Relaxed structures from a DFT study of gaseous Si(SiH3)Cl3; name: trichloro(silyl)silane

They can include metastable forms and fragments. An ion may have rearranged or come apart. Learned potentials proposed many of the starting structures.

The cation of Si(SiH3)Cl3 (3 Cl, 3 H and 2 Si atoms, charge +1, doublet), relaxed in ωB97X-D3(BJ):
8
pbc="F F F"
Si 0.598 0.559 0.957
Si -0.648 -0.606 -1.037
H -0.557 -2.001 -0.575
H 0.242 -0.189 -2.133
H -1.949 0.072 -0.916
Cl -0.562 0.027 2.472
Cl 0.504 2.454 0.389
Cl 2.371 -0.316 0.844

The anion of Si(SiH3)Cl3 (3 Cl, 3 H and 2 Si atoms, charge -1, doublet), relaxed in ωB97X-D3(BJ):
8
pbc="F F F"
Si 0.819 0.748 0.633
Si -0.531 -0.536 -0.763
H -0.486 -1.99 -0.436
H -0.087 -0.406 -2.184
H -1.965 -0.126 -0.73
Cl 0.029 0.401 2.569
Cl -0.273 2.697 0.205
Cl 2.494 -0.79 0.707
